Relaxed structures from a DFT study of an adlayer of CO on Pt(111)

They can include metastable forms and reference structures, such as a clean host or a free molecule. Learned potentials proposed many of the starting structures, and made any amorphous part.

A slab (C6O6Pt76), relaxed in rev-vdW-DF2 with the first 38 atoms held:
88
Lattice="12.1874 0 0 -6.0937 10.5546 0 0 0 25" pbc="T T F"
Pt 0 0 6
Pt 4.811 0.555 6
Pt 9.622 1.111 6
Pt 2.245 1.667 6
Pt 7.056 2.222 6
Pt -0.321 2.777 6
Pt 4.49 3.333 6
Pt 9.301 3.889 6
Pt 1.924 4.444 6
Pt 6.735 5 6
Pt -0.641 5.555 6
Pt 4.169 6.111 6
Pt -3.207 6.666 6
Pt 1.604 7.222 6
Pt 6.414 7.777 6
Pt -0.962 8.333 6
Pt 3.849 8.888 6
Pt -3.528 9.444 6
Pt 1.283 9.999 6
Pt 3.207 0.37 8.283
Pt 8.018 0.926 8.283
Pt 0.641 1.481 8.283
Pt 5.452 2.037 8.283
Pt 10.263 2.592 8.283
Pt 2.886 3.148 8.283
Pt 7.697 3.703 8.283
Pt 0.321 4.259 8.283
Pt 5.132 4.814 8.283
Pt -2.245 5.37 8.283
Pt 2.566 5.925 8.283
Pt 7.377 6.481 8.283
Pt 0 7.036 8.283
Pt 4.811 7.592 8.283
Pt -2.566 8.147 8.283
Pt 2.245 8.703 8.283
Pt -5.132 9.258 8.283
Pt -0.321 9.814 8.283
Pt 4.49 10.369 8.283
Pt 11.231 1.311 10.544
Pt -1.268 4.058 10.532
Pt 3.516 4.625 10.539
Pt 8.338 5.179 10.506
Pt 0.978 5.716 10.533
Pt -4.191 7.955 10.51
Pt 1.615 0.206 10.55
Pt 6.429 0.756 10.555
Pt 3.817 1.841 10.554
Pt 8.648 2.384 10.592
Pt 6.11 3.487 10.552
Pt 5.73 6.276 10.559
Pt -1.59 6.867 10.564
Pt 3.216 7.426 10.583
Pt 0.628 8.52 10.551
Pt 5.428 9.066 10.561
Pt -1.908 9.602 10.564
Pt 2.922 10.187 10.601
Pt 1.286 2.958 10.66
Pt 4.814 0.545 12.788
Pt 4.525 3.315 12.774
Pt 9.302 3.966 12.801
Pt 6.749 5.021 12.811
Pt -0.652 5.545 12.801
Pt -3.236 6.644 12.813
Pt 1.567 7.223 12.782
Pt 6.441 7.741 12.822
Pt -3.554 9.39 12.798
Pt 1.298 9.997 12.798
Pt -6.055 10.493 12.778
Pt 9.669 1.118 12.95
Pt 2.256 1.658 13.019
Pt 7.08 2.225 12.999
Pt -0.323 2.795 12.975
Pt 1.909 4.466 12.977
Pt 4.207 6.055 12.962
Pt -0.982 8.333 13
Pt 3.852 8.859 13.011
C 10.716 2.018 14.424
C 2.99 5.362 14.418
C 7.017 2.203 14.845
C -0.968 8.349 14.845
C 2.337 1.549 14.86
C 3.856 8.857 14.857
O 10.68 2.013 15.6
O 2.976 5.411 15.594
O 2.377 1.501 16.006
O 6.99 2.186 15.993
O -0.961 8.366 15.994
O 3.849 8.859 16.005

A slab (C9O9Pt76), relaxed in rev-vdW-DF2 with the first 38 atoms held:
94
Lattice="12.1874 0 0 -6.0937 10.5546 0 0 0 25" pbc="T T F"
Pt 0 0 6
Pt 4.811 0.555 6
Pt 9.622 1.111 6
Pt 2.245 1.667 6
Pt 7.056 2.222 6
Pt -0.321 2.777 6
Pt 4.49 3.333 6
Pt 9.301 3.889 6
Pt 1.924 4.444 6
Pt 6.735 5 6
Pt -0.641 5.555 6
Pt 4.169 6.111 6
Pt -3.207 6.666 6
Pt 1.604 7.222 6
Pt 6.414 7.777 6
Pt -0.962 8.333 6
Pt 3.849 8.888 6
Pt -3.528 9.444 6
Pt 1.283 9.999 6
Pt 3.207 0.37 8.283
Pt 8.018 0.926 8.283
Pt 0.641 1.481 8.283
Pt 5.452 2.037 8.283
Pt 10.263 2.592 8.283
Pt 2.886 3.148 8.283
Pt 7.697 3.703 8.283
Pt 0.321 4.259 8.283
Pt 5.132 4.814 8.283
Pt -2.245 5.37 8.283
Pt 2.566 5.925 8.283
Pt 7.377 6.481 8.283
Pt 0 7.036 8.283
Pt 4.811 7.592 8.283
Pt -2.566 8.147 8.283
Pt 2.245 8.703 8.283
Pt -5.132 9.258 8.283
Pt -0.321 9.814 8.283
Pt 4.49 10.369 8.283
Pt 11.231 1.319 10.517
Pt 3.528 4.62 10.528
Pt 8.312 5.179 10.536
Pt -4.184 7.957 10.516
Pt 0.639 8.524 10.513
Pt 1.619 0.201 10.563
Pt 6.396 0.761 10.553
Pt 3.837 1.818 10.592
Pt 8.642 2.377 10.568
Pt 1.3 2.954 10.647
Pt 6.124 3.521 10.612
Pt -1.254 4.09 10.56
Pt 0.961 5.71 10.574
Pt 5.765 6.278 10.635
Pt -1.559 6.851 10.579
Pt 3.234 7.414 10.566
Pt 5.439 9.043 10.567
Pt -1.947 9.61 10.561
Pt 2.929 10.187 10.58
Pt -6.089 10.546 12.74
Pt 4.507 3.275 12.779
Pt 9.311 3.909 12.752
Pt -3.17 6.635 12.754
Pt 1.602 7.246 12.761
Pt 1.326 9.976 12.761
Pt 4.795 0.508 12.943
Pt 9.66 1.115 12.937
Pt -0.31 2.762 12.948
Pt 4.169 6.067 12.944
Pt 6.427 7.761 12.948
Pt -0.95 8.337 12.932
Pt -3.551 9.381 12.909
Pt 2.248 1.659 13.037
Pt 7.072 2.169 12.99
Pt 1.948 4.444 12.959
Pt 6.747 5.003 13.016
Pt -0.622 5.564 13.007
Pt 3.857 8.872 13.01
C 10.703 2.028 14.406
C 3.019 5.324 14.421
C -4.693 8.655 14.405
C -0.989 9.697 14.405
C 7.097 1.984 14.831
C 2.275 1.616 14.884
C 6.81 5.167 14.856
C -0.677 5.594 14.856
C 3.819 8.883 14.858
O 10.662 2.054 15.582
O 3.006 5.349 15.598
O -4.699 8.699 15.58
O -0.928 9.711 15.579
O 2.286 1.599 16.031
O 7.116 1.872 15.973
O 6.835 5.28 15.999
O -0.708 5.615 16.003
O 3.805 8.89 16.005

A slab (C9O9Pt76), relaxed in rev-vdW-DF2 with the first 38 atoms held:
94
Lattice="12.1874 0 0 -6.0937 10.5546 0 0 0 25" pbc="T T F"
Pt 0 0 6
Pt 4.811 0.555 6
Pt 9.622 1.111 6
Pt 2.245 1.667 6
Pt 7.056 2.222 6
Pt -0.321 2.777 6
Pt 4.49 3.333 6
Pt 9.301 3.889 6
Pt 1.924 4.444 6
Pt 6.735 5 6
Pt -0.641 5.555 6
Pt 4.169 6.111 6
Pt -3.207 6.666 6
Pt 1.604 7.222 6
Pt 6.414 7.777 6
Pt -0.962 8.333 6
Pt 3.849 8.888 6
Pt -3.528 9.444 6
Pt 1.283 9.999 6
Pt 3.207 0.37 8.283
Pt 8.018 0.926 8.283
Pt 0.641 1.481 8.283
Pt 5.452 2.037 8.283
Pt 10.263 2.592 8.283
Pt 2.886 3.148 8.283
Pt 7.697 3.703 8.283
Pt 0.321 4.259 8.283
Pt 5.132 4.814 8.283
Pt -2.245 5.37 8.283
Pt 2.566 5.925 8.283
Pt 7.377 6.481 8.283
Pt 0 7.036 8.283
Pt 4.811 7.592 8.283
Pt -2.566 8.147 8.283
Pt 2.245 8.703 8.283
Pt -5.132 9.258 8.283
Pt -0.321 9.814 8.283
Pt 4.49 10.369 8.283
Pt 6.414 0.754 10.53
Pt 11.236 1.308 10.518
Pt 3.822 1.847 10.536
Pt 3.525 4.635 10.525
Pt 8.315 5.176 10.533
Pt -4.184 7.952 10.521
Pt 0.624 8.519 10.533
Pt 1.631 0.195 10.559
Pt 8.647 2.37 10.57
Pt 6.13 3.519 10.608
Pt -1.258 4.078 10.555
Pt 0.955 5.705 10.578
Pt 5.77 6.276 10.639
Pt -1.558 6.843 10.605
Pt 3.233 7.414 10.561
Pt 5.444 9.038 10.568
Pt -1.944 9.581 10.577
Pt 2.934 10.178 10.583
Pt 1.291 2.954 10.653
Pt -6.074 10.533 12.743
Pt 4.807 0.537 12.765
Pt 4.512 3.281 12.764
Pt 9.306 3.89 12.75
Pt -3.176 6.617 12.759
Pt 1.615 7.235 12.755
Pt 1.314 9.979 12.766
Pt 9.663 1.101 12.94
Pt 4.178 6.065 12.948
Pt -3.522 9.39 12.932
Pt 2.268 1.646 13.022
Pt 7.073 2.156 12.99
Pt -0.303 2.729 12.954
Pt 1.964 4.432 12.96
Pt 6.747 4.994 13.02
Pt -0.612 5.511 13.001
Pt 6.441 7.76 12.953
Pt -0.941 8.353 12.996
Pt 3.86 8.868 13.008
C 10.72 1.978 14.414
C 3.022 5.325 14.423
C -4.673 8.646 14.407
C 7.033 1.881 14.818
C -0.645 5.373 14.844
C -0.895 8.608 14.825
C 2.362 1.583 14.866
C 6.827 5.118 14.861
C 3.82 8.872 14.855
O 10.686 1.993 15.591
O 3.005 5.353 15.6
O -4.679 8.675 15.585
O 2.408 1.557 16.013
O 7.014 1.716 15.956
O 6.862 5.203 16.007
O -0.661 5.293 15.99
O -0.881 8.77 15.964
O 3.8 8.878 16.003

A slab (C9O9Pt76), relaxed in rev-vdW-DF2 with the first 38 atoms held:
94
Lattice="12.1874 0 0 -6.0937 10.5546 0 0 0 25" pbc="T T F"
Pt 0 0 6
Pt 4.811 0.555 6
Pt 9.622 1.111 6
Pt 2.245 1.667 6
Pt 7.056 2.222 6
Pt -0.321 2.777 6
Pt 4.49 3.333 6
Pt 9.301 3.889 6
Pt 1.924 4.444 6
Pt 6.735 5 6
Pt -0.641 5.555 6
Pt 4.169 6.111 6
Pt -3.207 6.666 6
Pt 1.604 7.222 6
Pt 6.414 7.777 6
Pt -0.962 8.333 6
Pt 3.849 8.888 6
Pt -3.528 9.444 6
Pt 1.283 9.999 6
Pt 3.207 0.37 8.283
Pt 8.018 0.926 8.283
Pt 0.641 1.481 8.283
Pt 5.452 2.037 8.283
Pt 10.263 2.592 8.283
Pt 2.886 3.148 8.283
Pt 7.697 3.703 8.283
Pt 0.321 4.259 8.283
Pt 5.132 4.814 8.283
Pt -2.245 5.37 8.283
Pt 2.566 5.925 8.283
Pt 7.377 6.481 8.283
Pt 0 7.036 8.283
Pt 4.811 7.592 8.283
Pt -2.566 8.147 8.283
Pt 2.245 8.703 8.283
Pt -5.132 9.258 8.283
Pt -0.321 9.814 8.283
Pt 4.49 10.369 8.283
Pt 11.218 1.303 10.519
Pt 3.824 1.843 10.534
Pt 3.526 4.631 10.523
Pt 8.319 5.185 10.541
Pt -4.184 7.962 10.521
Pt 0.648 8.527 10.52
Pt 1.622 0.196 10.566
Pt 6.428 0.744 10.555
Pt 8.646 2.374 10.575
Pt 6.132 3.52 10.601
Pt -1.256 4.08 10.561
Pt 0.957 5.703 10.571
Pt 5.77 6.284 10.633
Pt -1.556 6.845 10.575
Pt 3.236 7.416 10.563
Pt 5.431 9.05 10.562
Pt -1.944 9.59 10.555
Pt 2.894 10.176 10.645
Pt 1.288 2.948 10.653
Pt 1.624 7.201 12.74
Pt -6.08 10.538 12.742
Pt 4.782 0.535 12.76
Pt 4.514 3.279 12.759
Pt 9.314 3.905 12.754
Pt -3.145 6.652 12.762
Pt 4.184 6.061 12.943
Pt 6.454 7.775 12.941
Pt -3.493 9.394 12.948
Pt 1.286 9.948 12.941
Pt 9.655 1.105 12.95
Pt 2.254 1.649 13.026
Pt 7.07 2.168 12.989
Pt -0.312 2.744 12.956
Pt 1.962 4.425 12.962
Pt 6.762 5.014 13.006
Pt -0.615 5.538 13.01
Pt -0.948 8.332 12.953
Pt 3.864 8.87 13.02
C 10.699 2.009 14.42
C 3.044 5.299 14.421
C -4.663 8.661 14.408
C 0.136 9.184 14.415
C 7.046 1.994 14.83
C 6.819 5.174 14.847
C 2.341 1.597 14.872
C -0.657 5.54 14.858
C 3.885 8.83 14.869
O 10.67 2.041 15.596
O 3.039 5.316 15.599
O -4.696 8.691 15.584
O 0.136 9.19 15.592
O 2.376 1.582 16.019
O 7.036 1.888 15.974
O 6.84 5.285 15.99
O -0.675 5.543 16.005
O 3.889 8.818 16.016

A slab (C9O9Pt76), relaxed in rev-vdW-DF2 with the first 38 atoms held:
94
Lattice="12.1874 0 0 -6.0937 10.5546 0 0 0 25" pbc="T T F"
Pt 0 0 6
Pt 4.811 0.555 6
Pt 9.622 1.111 6
Pt 2.245 1.667 6
Pt 7.056 2.222 6
Pt -0.321 2.777 6
Pt 4.49 3.333 6
Pt 9.301 3.889 6
Pt 1.924 4.444 6
Pt 6.735 5 6
Pt -0.641 5.555 6
Pt 4.169 6.111 6
Pt -3.207 6.666 6
Pt 1.604 7.222 6
Pt 6.414 7.777 6
Pt -0.962 8.333 6
Pt 3.849 8.888 6
Pt -3.528 9.444 6
Pt 1.283 9.999 6
Pt 3.207 0.37 8.283
Pt 8.018 0.926 8.283
Pt 0.641 1.481 8.283
Pt 5.452 2.037 8.283
Pt 10.263 2.592 8.283
Pt 2.886 3.148 8.283
Pt 7.697 3.703 8.283
Pt 0.321 4.259 8.283
Pt 5.132 4.814 8.283
Pt -2.245 5.37 8.283
Pt 2.566 5.925 8.283
Pt 7.377 6.481 8.283
Pt 0 7.036 8.283
Pt 4.811 7.592 8.283
Pt -2.566 8.147 8.283
Pt 2.245 8.703 8.283
Pt -5.132 9.258 8.283
Pt -0.321 9.814 8.283
Pt 4.49 10.369 8.283
Pt 1.608 0.211 10.535
Pt 11.228 1.324 10.525
Pt 3.514 4.608 10.523
Pt -4.158 7.935 10.528
Pt 0.635 8.512 10.513
Pt 5.435 9.058 10.537
Pt -1.909 9.611 10.524
Pt 6.411 0.763 10.556
Pt 3.835 1.814 10.581
Pt 8.652 2.393 10.568
Pt 6.135 3.508 10.601
Pt -1.268 4.09 10.57
Pt 8.319 5.215 10.62
Pt 0.947 5.716 10.559
Pt 5.747 6.244 10.584
Pt 3.228 7.416 10.558
Pt 2.927 10.19 10.584
Pt 1.289 2.959 10.652
Pt -1.597 6.831 10.653
Pt 4.496 3.267 12.765
Pt 9.302 3.898 12.774
Pt 1.602 7.249 12.759
Pt 6.401 7.787 12.773
Pt -3.571 9.434 12.751
Pt 1.333 9.973 12.768
Pt -6.066 10.509 12.767
Pt 4.797 0.523 12.935
Pt 9.667 1.099 12.94
Pt -0.314 2.744 12.946
Pt 4.156 6.077 12.922
Pt -0.929 8.368 12.934
Pt 2.241 1.648 13.036
Pt 7.076 2.167 12.99
Pt 1.95 4.432 12.955
Pt 6.71 4.998 13.001
Pt -0.611 5.559 13.01
Pt -3.199 6.702 13.008
Pt 3.866 8.874 13.008
C 10.714 2.003 14.409
C 3 5.345 14.404
C -1.029 9.726 14.407
C 7.142 1.95 14.827
C 6.474 5.051 14.832
C -0.454 5.424 14.848
C -3.272 7.006 14.831
C 2.265 1.569 14.881
C 3.88 8.865 14.855
O 10.681 2.018 15.587
O 2.996 5.389 15.581
O -1.014 9.733 15.584
O 2.275 1.538 16.028
O 7.184 1.813 15.966
O 6.326 5.081 15.972
O -0.372 5.359 15.992
O -3.294 7.196 15.964
O 3.888 8.861 16.003

A slab (C12O12Pt76), relaxed in rev-vdW-DF2 with the first 38 atoms held:
100
Lattice="12.1874 0 0 -6.0937 10.5546 0 0 0 25" pbc="T T F"
Pt 0 0 6
Pt 4.811 0.555 6
Pt 9.622 1.111 6
Pt 2.245 1.667 6
Pt 7.056 2.222 6
Pt -0.321 2.777 6
Pt 4.49 3.333 6
Pt 9.301 3.889 6
Pt 1.924 4.444 6
Pt 6.735 5 6
Pt -0.641 5.555 6
Pt 4.169 6.111 6
Pt -3.207 6.666 6
Pt 1.604 7.222 6
Pt 6.414 7.777 6
Pt -0.962 8.333 6
Pt 3.849 8.888 6
Pt -3.528 9.444 6
Pt 1.283 9.999 6
Pt 3.207 0.37 8.283
Pt 8.018 0.926 8.283
Pt 0.641 1.481 8.283
Pt 5.452 2.037 8.283
Pt 10.263 2.592 8.283
Pt 2.886 3.148 8.283
Pt 7.697 3.703 8.283
Pt 0.321 4.259 8.283
Pt 5.132 4.814 8.283
Pt -2.245 5.37 8.283
Pt 2.566 5.925 8.283
Pt 7.377 6.481 8.283
Pt 0 7.036 8.283
Pt 4.811 7.592 8.283
Pt -2.566 8.147 8.283
Pt 2.245 8.703 8.283
Pt -5.132 9.258 8.283
Pt -0.321 9.814 8.283
Pt 4.49 10.369 8.283
Pt 11.216 1.253 10.55
Pt 8.669 2.413 10.549
Pt 1.284 2.947 10.502
Pt 6.115 3.514 10.543
Pt -4.16 7.979 10.548
Pt 0.64 8.518 10.529
Pt 6.407 0.733 10.565
Pt 3.855 1.842 10.574
Pt -1.309 4.107 10.579
Pt 3.529 4.641 10.559
Pt 8.341 5.18 10.575
Pt 0.958 5.724 10.584
Pt 5.765 6.29 10.572
Pt -1.602 6.848 10.606
Pt 3.235 7.398 10.616
Pt -1.94 9.65 10.616
Pt 2.892 10.146 10.555
Pt 1.607 0.169 10.651
Pt 5.461 9.074 10.656
Pt -0.353 2.772 12.724
Pt 4.523 3.345 12.841
Pt 9.608 1.109 12.856
Pt 2.225 1.716 12.914
Pt 7.053 2.221 12.92
Pt 1.894 4.418 12.902
Pt 6.731 4.986 12.918
Pt -3.213 6.67 12.897
Pt 1.569 7.227 12.872
Pt 6.427 7.753 12.896
Pt -0.964 8.33 12.886
Pt 1.274 9.986 12.906
Pt -0.009 0.035 13.023
Pt 4.781 0.567 12.987
Pt 9.323 3.884 12.974
Pt -0.638 5.561 13.008
Pt 4.106 6.096 12.99
Pt 3.876 8.868 13.001
Pt -3.535 9.452 13.012
C 8.1 0.913 14.263
C 6.03 3.524 14.286
C 7.385 6.524 14.269
C 0.595 8.467 14.264
C 2.147 3.077 14.395
C -0.054 0.462 14.827
C 4.848 0.665 14.841
C 9.297 3.798 14.829
C -0.394 5.509 14.846
C 3.985 5.897 14.833
C 3.827 8.903 14.853
C -3.503 9.26 14.856
O 8.123 0.906 15.45
O 5.998 3.52 15.471
O 7.382 6.506 15.458
O 0.595 8.457 15.453
O 2.162 3.079 15.572
O -0.071 0.724 15.946
O 4.89 0.723 15.985
O 9.274 3.754 15.974
O -0.233 5.474 15.981
O 3.891 5.777 15.97
O 3.817 8.92 16.001
O -3.494 9.179 16.001

A slab (C12O12Pt76), relaxed in rev-vdW-DF2 with the first 38 atoms held:
100
Lattice="12.1874 0 0 -6.0937 10.5546 0 0 0 25" pbc="T T F"
Pt 0 0 6
Pt 4.811 0.555 6
Pt 9.622 1.111 6
Pt 2.245 1.667 6
Pt 7.056 2.222 6
Pt -0.321 2.777 6
Pt 4.49 3.333 6
Pt 9.301 3.889 6
Pt 1.924 4.444 6
Pt 6.735 5 6
Pt -0.641 5.555 6
Pt 4.169 6.111 6
Pt -3.207 6.666 6
Pt 1.604 7.222 6
Pt 6.414 7.777 6
Pt -0.962 8.333 6
Pt 3.849 8.888 6
Pt -3.528 9.444 6
Pt 1.283 9.999 6
Pt 3.207 0.37 8.283
Pt 8.018 0.926 8.283
Pt 0.641 1.481 8.283
Pt 5.452 2.037 8.283
Pt 10.263 2.592 8.283
Pt 2.886 3.148 8.283
Pt 7.697 3.703 8.283
Pt 0.321 4.259 8.283
Pt 5.132 4.814 8.283
Pt -2.245 5.37 8.283
Pt 2.566 5.925 8.283
Pt 7.377 6.481 8.283
Pt 0 7.036 8.283
Pt 4.811 7.592 8.283
Pt -2.566 8.147 8.283
Pt 2.245 8.703 8.283
Pt -5.132 9.258 8.283
Pt -0.321 9.814 8.283
Pt 4.49 10.369 8.283
Pt 6.395 0.71 10.539
Pt 11.227 1.261 10.538
Pt 8.679 2.412 10.531
Pt 1.285 2.962 10.521
Pt 6.117 3.51 10.546
Pt 3.521 4.614 10.535
Pt 3.22 7.412 10.536
Pt 2.901 10.146 10.543
Pt 1.614 0.173 10.63
Pt 3.861 1.841 10.584
Pt -1.333 4.116 10.582
Pt 8.317 5.184 10.602
Pt 0.94 5.705 10.577
Pt 5.774 6.288 10.555
Pt -4.153 7.984 10.555
Pt 0.628 8.488 10.58
Pt -1.601 6.863 10.662
Pt 5.467 9.076 10.655
Pt -1.923 9.629 10.672
Pt -0.367 2.765 12.72
Pt 9.621 1.094 12.848
Pt 7.083 2.164 12.824
Pt 1.314 9.947 12.848
Pt 2.218 1.693 12.887
Pt 4.545 3.318 12.866
Pt 4.153 6.089 12.85
Pt -3.244 6.653 12.902
Pt 1.62 7.181 12.852
Pt 6.412 7.741 12.897
Pt 12.16 0.024 13.015
Pt 4.803 0.56 12.993
Pt 9.278 3.862 12.986
Pt 1.917 4.386 12.987
Pt 6.703 4.961 13.014
Pt -0.663 5.521 13.007
Pt -0.924 8.301 13.025
Pt 3.876 8.841 12.989
Pt -3.547 9.45 13.014
C 8.032 0.842 14.193
C 2.614 6.002 14.254
C 7.411 6.608 14.305
C 2.104 2.932 14.44
C 5.494 4.128 14.441
C -0.176 0.482 14.809
C 4.869 0.873 14.823
C 9.101 3.761 14.831
C -0.489 5.292 14.838
C -0.6 8.357 14.849
C 3.811 8.797 14.844
C -3.613 9.428 14.862
O 8.025 0.848 15.385
O 2.635 6.037 15.441
O 7.429 6.621 15.493
O 2.108 2.916 15.613
O 5.432 4.128 15.611
O -0.265 0.754 15.922
O 4.882 1.057 15.956
O 8.979 3.714 15.97
O -0.385 5.153 15.974
O -0.405 8.393 15.982
O 3.808 8.79 15.991
O -3.638 9.456 16.011

A slab (C12O12Pt76), relaxed in rev-vdW-DF2 with the first 38 atoms held:
100
Lattice="12.1874 0 0 -6.0937 10.5546 0 0 0 25" pbc="T T F"
Pt 0 0 6
Pt 4.811 0.555 6
Pt 9.622 1.111 6
Pt 2.245 1.667 6
Pt 7.056 2.222 6
Pt -0.321 2.777 6
Pt 4.49 3.333 6
Pt 9.301 3.889 6
Pt 1.924 4.444 6
Pt 6.735 5 6
Pt -0.641 5.555 6
Pt 4.169 6.111 6
Pt -3.207 6.666 6
Pt 1.604 7.222 6
Pt 6.414 7.777 6
Pt -0.962 8.333 6
Pt 3.849 8.888 6
Pt -3.528 9.444 6
Pt 1.283 9.999 6
Pt 3.207 0.37 8.283
Pt 8.018 0.926 8.283
Pt 0.641 1.481 8.283
Pt 5.452 2.037 8.283
Pt 10.263 2.592 8.283
Pt 2.886 3.148 8.283
Pt 7.697 3.703 8.283
Pt 0.321 4.259 8.283
Pt 5.132 4.814 8.283
Pt -2.245 5.37 8.283
Pt 2.566 5.925 8.283
Pt 7.377 6.481 8.283
Pt 0 7.036 8.283
Pt 4.811 7.592 8.283
Pt -2.566 8.147 8.283
Pt 2.245 8.703 8.283
Pt -5.132 9.258 8.283
Pt -0.321 9.814 8.283
Pt 4.49 10.369 8.283
Pt 11.204 1.278 10.537
Pt 1.263 2.954 10.522
Pt -4.145 7.979 10.544
Pt 0.639 8.512 10.532
Pt 2.89 10.145 10.549
Pt 1.621 0.187 10.6
Pt 6.407 0.728 10.571
Pt 3.867 1.848 10.564
Pt 8.661 2.419 10.552
Pt 6.115 3.516 10.55
Pt -1.289 4.075 10.643
Pt 3.533 4.643 10.555
Pt 8.353 5.176 10.574
Pt 0.96 5.719 10.587
Pt 5.77 6.288 10.573
Pt -1.593 6.828 10.608
Pt 3.238 7.403 10.625
Pt 5.469 9.07 10.606
Pt -1.936 9.639 10.638
Pt 9.577 1.085 12.832
Pt -0.01 0.016 12.927
Pt 2.261 1.704 12.875
Pt 7.047 2.223 12.929
Pt -0.353 2.721 12.898
Pt 4.529 3.348 12.855
Pt 1.916 4.425 12.891
Pt 6.737 4.997 12.922
Pt -3.198 6.677 12.898
Pt 1.58 7.219 12.873
Pt 6.443 7.776 12.876
Pt -0.958 8.307 12.903
Pt 1.275 9.969 12.912
Pt 4.798 0.543 12.991
Pt 9.325 3.885 12.994
Pt -0.625 5.532 13.03
Pt 4.125 6.116 12.991
Pt 3.898 8.879 12.998
Pt -3.539 9.459 13.01
C 8.08 0.911 14.267
C 2.418 3.107 14.341
C 6.029 3.531 14.3
C 7.409 6.545 14.259
C 0.622 8.447 14.273
C -0.249 1.379 14.404
C 4.848 0.608 14.848
C 9.25 3.827 14.849
C 4.019 5.987 14.841
C 4.041 9.043 14.843
C -0.364 5.488 14.867
C -3.791 9.471 14.85
O 7.398 6.546 15.449
O 8.117 0.905 15.453
O 2.494 3.092 15.516
O 5.999 3.53 15.483
O 0.631 8.436 15.461
O -0.293 1.387 15.578
O 4.881 0.636 15.992
O 9.222 3.797 15.994
O -0.196 5.439 16.001
O 3.936 5.921 15.982
O 4.143 9.137 15.981
O -3.942 9.51 15.986

A slab (C12O12Pt76), relaxed in rev-vdW-DF2 with the first 38 atoms held:
100
Lattice="12.1874 0 0 -6.0937 10.5546 0 0 0 25" pbc="T T F"
Pt 0 0 6
Pt 4.811 0.555 6
Pt 9.622 1.111 6
Pt 2.245 1.667 6
Pt 7.056 2.222 6
Pt -0.321 2.777 6
Pt 4.49 3.333 6
Pt 9.301 3.889 6
Pt 1.924 4.444 6
Pt 6.735 5 6
Pt -0.641 5.555 6
Pt 4.169 6.111 6
Pt -3.207 6.666 6
Pt 1.604 7.222 6
Pt 6.414 7.777 6
Pt -0.962 8.333 6
Pt 3.849 8.888 6
Pt -3.528 9.444 6
Pt 1.283 9.999 6
Pt 3.207 0.37 8.283
Pt 8.018 0.926 8.283
Pt 0.641 1.481 8.283
Pt 5.452 2.037 8.283
Pt 10.263 2.592 8.283
Pt 2.886 3.148 8.283
Pt 7.697 3.703 8.283
Pt 0.321 4.259 8.283
Pt 5.132 4.814 8.283
Pt -2.245 5.37 8.283
Pt 2.566 5.925 8.283
Pt 7.377 6.481 8.283
Pt 0 7.036 8.283
Pt 4.811 7.592 8.283
Pt -2.566 8.147 8.283
Pt 2.245 8.703 8.283
Pt -5.132 9.258 8.283
Pt -0.321 9.814 8.283
Pt 4.49 10.369 8.283
Pt 6.395 0.702 10.543
Pt 11.218 1.28 10.527
Pt 8.674 2.413 10.535
Pt 1.262 2.968 10.543
Pt 6.118 3.51 10.548
Pt 3.519 4.613 10.534
Pt 3.214 7.411 10.544
Pt -4.148 7.983 10.548
Pt 2.895 10.142 10.542
Pt 1.629 0.189 10.593
Pt 3.871 1.849 10.575
Pt -1.311 4.082 10.637
Pt 8.328 5.177 10.594
Pt 0.941 5.701 10.586
Pt 5.773 6.282 10.554
Pt 0.619 8.48 10.592
Pt 5.467 9.065 10.605
Pt -1.599 6.839 10.655
Pt -1.925 9.621 10.687
Pt 9.597 1.063 12.836
Pt 7.08 2.16 12.825
Pt 12.156 0.003 12.929
Pt 2.245 1.692 12.863
Pt -0.371 2.71 12.889
Pt 4.557 3.32 12.875
Pt 4.158 6.1 12.854
Pt -3.242 6.658 12.895
Pt 1.616 7.185 12.867
Pt 6.414 7.762 12.879
Pt 1.302 9.93 12.867
Pt 4.81 0.543 12.995
Pt 9.273 3.863 12.996
Pt 1.933 4.396 12.99
Pt 6.705 4.975 13.006
Pt -0.657 5.497 13.026
Pt -0.94 8.288 13.028
Pt 3.888 8.848 12.981
Pt -3.566 9.465 13.014
C 8.008 0.834 14.203
C 2.634 6.049 14.266
C 7.418 6.626 14.294
C -0.411 1.349 14.391
C 2.268 2.954 14.418
C 5.526 4.119 14.445
C 4.869 0.833 14.829
C 9.057 3.784 14.839
C 3.991 8.878 14.838
C -3.849 9.582 14.845
C -0.464 5.264 14.856
C -0.768 8.307 14.869
O 8.013 0.851 15.394
O 2.658 6.078 15.452
O 7.428 6.647 15.481
O -0.496 1.358 15.564
O 2.32 2.924 15.589
O 5.48 4.106 15.615
O 4.881 0.994 15.964
O 8.931 3.75 15.978
O -0.353 5.108 15.988
O -0.671 8.325 16.015
O 4.083 8.91 15.979
O -3.994 9.692 15.978
